Relaxed structures from a DFT study of SiI2 adsorbed on Si-terminated MnP-type RhSi(011) (axes b < a < c)

They can include metastable forms and reference structures, such as a clean host or a free molecule. Learned potentials proposed many of the starting structures, and made any amorphous part.

A slab (I2Rh48Si49), relaxed in rev-vdW-DF2 with the first 48 atoms held:
99
Lattice="13.2151 0 0 -5.5688 11.9845 0 0 0 22.5" pbc="T T F"
Si 12.645 1.027 6
Si 5.431 1.414 6
Si 7.949 4.023 6
Si 0.735 4.41 6
Si 3.253 7.019 6
Si 9.255 7.406 6
Si -1.443 10.016 6
Si 4.559 10.403 6
Rh 10.353 0.718 6.726
Rh 1.421 2.201 6.726
Rh 5.657 3.714 6.726
Rh 9.94 5.197 6.726
Rh 0.961 6.71 6.726
Rh 5.244 8.194 6.726
Rh -3.735 9.707 6.726
Rh 0.548 11.19 6.726
Rh 3.475 0.243 6.992
Rh 7.711 1.756 6.992
Rh -1.221 3.239 6.992
Rh 3.015 4.752 6.992
Rh 7.298 6.235 6.992
Rh -1.681 7.748 6.992
Rh 2.602 9.231 6.992
Rh 6.838 10.744 6.992
Si 3.701 2.543 7.718
Si 9.702 2.93 7.718
Si -0.995 5.539 7.718
Si 5.006 5.926 7.718
Si 7.524 8.535 7.718
Si 0.31 8.922 7.718
Si 2.828 11.531 7.718
Si -4.386 11.918 7.718
Si 0.161 2.173 8.795
Si 6.162 2.559 8.795
Si 8.68 5.169 8.795
Si 1.466 5.556 8.795
Si 3.984 8.165 8.795
Si -3.23 8.552 8.795
Si -0.712 11.161 8.795
Si 5.289 11.548 8.795
Rh 6.848 0.35 9.521
Rh 11.084 1.863 9.521
Rh 2.152 3.346 9.521
Rh 6.388 4.859 9.521
Rh -2.544 6.343 9.521
Rh 1.692 7.856 9.521
Rh 5.975 9.339 9.521
Rh -3.004 10.852 9.521
Rh 4.224 1.4 9.73
Rh 8.436 2.913 9.725
Rh 3.746 5.914 9.736
Rh 8.043 7.391 9.735
Rh -0.952 8.904 9.737
Rh 3.352 10.387 9.738
Rh -0.482 4.394 9.75
Rh 7.585 11.925 9.771
Si 10.418 4.097 10.447
Si 9.11 0.711 10.483
Si 1.94 1.092 10.475
Si 4.434 3.707 10.49
Si -0.261 6.691 10.518
Si 5.755 7.074 10.485
Si 8.247 9.694 10.505
Si 1.053 10.072 10.48
Si 11.659 0.757 11.625
Si 0.954 3.479 11.595
Si 5.605 0.465 11.664
Si 7.021 3.789 11.663
Si 9.44 6.463 11.652
Si 2.315 6.788 11.668
Si 4.753 9.443 11.663
Si -2.395 9.78 11.664
Rh 3.285 0.177 12.256
Rh 7.704 1.571 12.27
Rh -1.348 3.106 12.258
Rh 3.021 4.577 12.286
Rh 7.154 6.158 12.269
Rh -1.679 7.57 12.285
Rh 2.438 9.158 12.269
Rh 6.836 10.565 12.307
Rh 5.02 2.644 12.512
Rh 9.264 4.133 12.495
Rh 4.546 7.152 12.504
Rh 8.839 8.632 12.527
Rh -0.17 10.16 12.496
Rh 4.135 11.617 12.483
Rh 0.675 1.171 12.624
Rh 0.318 5.609 12.583
Si 2.735 2.341 13.032
Si -2.021 5.358 13.044
Si 0.54 7.954 13.045
Si 5.258 4.947 13.053
Si 6.534 8.332 13.066
Si -4.152 10.931 13.095
Si 1.824 11.336 13.053
Si 9.898 1.93 13.172
Si -0.426 2.39 14.283
I 0.539 4.446 15.515
I 10.692 1.631 15.816

A slab (I2Rh48Si49), relaxed in rev-vdW-DF2 with the first 48 atoms held:
99
Lattice="13.2151 0 0 -5.5688 11.9845 0 0 0 22.5" pbc="T T F"
Si 12.645 1.027 6
Si 5.431 1.414 6
Si 7.949 4.023 6
Si 0.735 4.41 6
Si 3.253 7.019 6
Si 9.255 7.406 6
Si -1.443 10.016 6
Si 4.559 10.403 6
Rh 10.353 0.718 6.726
Rh 1.421 2.201 6.726
Rh 5.657 3.714 6.726
Rh 9.94 5.197 6.726
Rh 0.961 6.71 6.726
Rh 5.244 8.194 6.726
Rh -3.735 9.707 6.726
Rh 0.548 11.19 6.726
Rh 3.475 0.243 6.992
Rh 7.711 1.756 6.992
Rh -1.221 3.239 6.992
Rh 3.015 4.752 6.992
Rh 7.298 6.235 6.992
Rh -1.681 7.748 6.992
Rh 2.602 9.231 6.992
Rh 6.838 10.744 6.992
Si 3.701 2.543 7.718
Si 9.702 2.93 7.718
Si -0.995 5.539 7.718
Si 5.006 5.926 7.718
Si 7.524 8.535 7.718
Si 0.31 8.922 7.718
Si 2.828 11.531 7.718
Si -4.386 11.918 7.718
Si 0.161 2.173 8.795
Si 6.162 2.559 8.795
Si 8.68 5.169 8.795
Si 1.466 5.556 8.795
Si 3.984 8.165 8.795
Si -3.23 8.552 8.795
Si -0.712 11.161 8.795
Si 5.289 11.548 8.795
Rh 6.848 0.35 9.521
Rh 11.084 1.863 9.521
Rh 2.152 3.346 9.521
Rh 6.388 4.859 9.521
Rh -2.544 6.343 9.521
Rh 1.692 7.856 9.521
Rh 5.975 9.339 9.521
Rh -3.004 10.852 9.521
Rh 4.223 1.394 9.722
Rh 8.447 2.92 9.73
Rh 3.747 5.918 9.735
Rh 8.048 7.389 9.733
Rh -0.95 8.921 9.734
Rh -0.478 4.387 9.755
Rh 3.365 10.407 9.758
Rh 7.572 11.891 9.758
Si 9.127 0.715 10.514
Si 1.926 1.086 10.493
Si 4.427 3.704 10.479
Si 10.45 4.07 10.519
Si -0.27 6.709 10.475
Si 5.755 7.086 10.491
Si 8.251 9.697 10.511
Si 1.062 10.076 10.489
Si 11.711 0.818 11.489
Si 5.623 0.47 11.656
Si 0.904 3.441 11.679
Si 7.022 3.797 11.657
Si 9.443 6.47 11.676
Si 2.328 6.8 11.667
Si 4.786 9.486 11.673
Si -2.412 9.816 11.684
Rh 3.309 0.209 12.234
Rh 7.743 1.565 12.242
Rh -1.386 3.122 12.341
Rh 3.01 4.569 12.261
Rh 7.142 6.175 12.269
Rh -1.682 7.586 12.257
Rh 2.462 9.191 12.275
Rh 5.027 2.648 12.492
Rh 9.24 4.167 12.517
Rh 0.328 5.649 12.485
Rh 4.547 7.178 12.507
Rh 8.824 8.656 12.496
Rh -0.157 10.177 12.503
Rh 6.822 10.618 12.453
Rh 0.684 1.137 12.611
Rh 4.223 11.676 12.6
Si 5.242 4.956 13.029
Si 0.55 7.96 13.024
Si 2.713 2.341 13.077
Si -1.965 5.336 13.056
Si 6.54 8.34 13.112
Si 1.857 11.351 13.073
Si -4.058 10.924 13.304
Si 9.857 2.029 13.401
Si 11.854 0.55 13.922
I 9.103 2.841 15.694
I -3.57 10.515 15.721

A slab (I2Rh48Si49), relaxed in rev-vdW-DF2 with the first 48 atoms held:
99
Lattice="13.2151 0 0 -5.5688 11.9845 0 0 0 22.5" pbc="T T F"
Si 12.645 1.027 6
Si 5.431 1.414 6
Si 7.949 4.023 6
Si 0.735 4.41 6
Si 3.253 7.019 6
Si 9.255 7.406 6
Si -1.443 10.016 6
Si 4.559 10.403 6
Rh 10.353 0.718 6.726
Rh 1.421 2.201 6.726
Rh 5.657 3.714 6.726
Rh 9.94 5.197 6.726
Rh 0.961 6.71 6.726
Rh 5.244 8.194 6.726
Rh -3.735 9.707 6.726
Rh 0.548 11.19 6.726
Rh 3.475 0.243 6.992
Rh 7.711 1.756 6.992
Rh -1.221 3.239 6.992
Rh 3.015 4.752 6.992
Rh 7.298 6.235 6.992
Rh -1.681 7.748 6.992
Rh 2.602 9.231 6.992
Rh 6.838 10.744 6.992
Si 3.701 2.543 7.718
Si 9.702 2.93 7.718
Si -0.995 5.539 7.718
Si 5.006 5.926 7.718
Si 7.524 8.535 7.718
Si 0.31 8.922 7.718
Si 2.828 11.531 7.718
Si -4.386 11.918 7.718
Si 0.161 2.173 8.795
Si 6.162 2.559 8.795
Si 8.68 5.169 8.795
Si 1.466 5.556 8.795
Si 3.984 8.165 8.795
Si -3.23 8.552 8.795
Si -0.712 11.161 8.795
Si 5.289 11.548 8.795
Rh 6.848 0.35 9.521
Rh 11.084 1.863 9.521
Rh 2.152 3.346 9.521
Rh 6.388 4.859 9.521
Rh -2.544 6.343 9.521
Rh 1.692 7.856 9.521
Rh 5.975 9.339 9.521
Rh -3.004 10.852 9.521
Rh 4.225 1.399 9.738
Rh -0.472 4.396 9.73
Rh 3.74 5.909 9.725
Rh -0.95 8.91 9.736
Rh 3.347 10.387 9.735
Rh 7.567 11.9 9.737
Rh 8.458 2.936 9.77
Rh 8.037 7.389 9.75
Si 5.722 7.093 10.447
Si 9.12 0.706 10.504
Si 1.926 1.084 10.48
Si 4.414 3.708 10.483
Si 10.459 4.088 10.476
Si -0.262 6.703 10.49
Si 8.258 9.688 10.518
Si 1.059 10.07 10.485
Si 6.964 3.753 11.625
Si 9.472 6.474 11.595
Si 5.625 0.454 11.663
Si 11.693 0.791 11.664
Si 0.909 3.461 11.664
Si 2.324 6.785 11.663
Si 4.743 9.459 11.652
Si -2.381 9.784 11.668
Rh 3.31 0.17 12.269
Rh 7.709 1.576 12.306
Rh -1.411 3.173 12.256
Rh 3.008 4.567 12.269
Rh 7.171 6.102 12.259
Rh -1.676 7.573 12.286
Rh 2.458 9.154 12.269
Rh 6.84 10.566 12.285
Rh 0.703 1.171 12.496
Rh 5.008 2.628 12.482
Rh 0.324 5.639 12.512
Rh 4.567 7.129 12.495
Rh -0.15 10.148 12.503
Rh 4.143 11.628 12.526
Rh 9.195 4.167 12.625
Rh 8.837 8.605 12.582
Si -1.961 5.337 13.032
Si 6.498 8.354 13.044
Si -4.156 10.95 13.045
Si 9.935 1.942 13.095
Si 2.697 2.348 13.053
Si 0.562 7.942 13.052
Si 1.838 11.328 13.066
Si 5.202 4.926 13.171
Si 8.093 5.384 14.285
I 9.06 7.436 15.523
I 5.995 4.627 15.815

A slab (I2Rh48Si49), relaxed in rev-vdW-DF2 with the first 48 atoms held:
99
Lattice="13.2151 0 0 -5.5688 11.9845 0 0 0 22.5" pbc="T T F"
Si 12.645 1.027 6
Si 5.431 1.414 6
Si 7.949 4.023 6
Si 0.735 4.41 6
Si 3.253 7.019 6
Si 9.255 7.406 6
Si -1.443 10.016 6
Si 4.559 10.403 6
Rh 10.353 0.718 6.726
Rh 1.421 2.201 6.726
Rh 5.657 3.714 6.726
Rh 9.94 5.197 6.726
Rh 0.961 6.71 6.726
Rh 5.244 8.194 6.726
Rh -3.735 9.707 6.726
Rh 0.548 11.19 6.726
Rh 3.475 0.243 6.992
Rh 7.711 1.756 6.992
Rh -1.221 3.239 6.992
Rh 3.015 4.752 6.992
Rh 7.298 6.235 6.992
Rh -1.681 7.748 6.992
Rh 2.602 9.231 6.992
Rh 6.838 10.744 6.992
Si 3.701 2.543 7.718
Si 9.702 2.93 7.718
Si -0.995 5.539 7.718
Si 5.006 5.926 7.718
Si 7.524 8.535 7.718
Si 0.31 8.922 7.718
Si 2.828 11.531 7.718
Si -4.386 11.918 7.718
Si 0.161 2.173 8.795
Si 6.162 2.559 8.795
Si 8.68 5.169 8.795
Si 1.466 5.556 8.795
Si 3.984 8.165 8.795
Si -3.23 8.552 8.795
Si -0.712 11.161 8.795
Si 5.289 11.548 8.795
Rh 6.848 0.35 9.521
Rh 11.084 1.863 9.521
Rh 2.152 3.346 9.521
Rh 6.388 4.859 9.521
Rh -2.544 6.343 9.521
Rh 1.692 7.856 9.521
Rh 5.975 9.339 9.521
Rh -3.004 10.852 9.521
Rh 4.223 1.39 9.726
Rh 8.442 2.921 9.731
Rh -0.475 4.389 9.729
Rh 3.75 5.91 9.735
Rh 8.046 7.388 9.737
Rh -0.944 8.921 9.743
Rh 3.349 10.375 9.716
Rh 7.568 11.91 9.734
Si 9.132 0.698 10.456
Si 1.928 1.084 10.476
Si 4.441 3.68 10.507
Si 10.46 4.073 10.471
Si -0.264 6.698 10.484
Si 5.754 7.072 10.485
Si 8.247 9.699 10.483
Si 1.075 10.072 10.485
Si 6.995 3.831 11.636
Si 5.64 0.421 11.656
Si 11.678 0.798 11.679
Si 0.911 3.455 11.657
Si 9.444 6.467 11.672
Si 2.316 6.769 11.664
Si 4.732 9.451 11.657
Si -2.394 9.775 11.661
Rh 3.32 0.169 12.244
Rh 7.658 1.634 12.222
Rh -1.389 3.154 12.259
Rh 3.027 4.556 12.261
Rh 7.145 6.17 12.281
Rh -1.677 7.567 12.268
Rh 2.434 9.126 12.253
Rh 6.822 10.579 12.259
Rh 0.711 1.162 12.498
Rh 9.23 4.157 12.462
Rh 0.321 5.625 12.501
Rh 4.543 7.158 12.505
Rh 8.832 8.643 12.507
Rh -0.167 10.142 12.467
Rh 4.083 11.619 12.455
Rh 5.035 2.639 12.587
Si 2.706 2.338 13.029
Si -1.988 5.325 13.042
Si 6.528 8.348 13.043
Si -4.153 10.945 13.044
Si 9.928 1.936 13.119
Si 5.238 4.964 13.063
Si 0.552 7.927 13.062
Si 1.835 11.203 13.299
Si 7.198 1.2 14.468
I 9.356 1.736 15.883
I 5.335 2.113 15.896
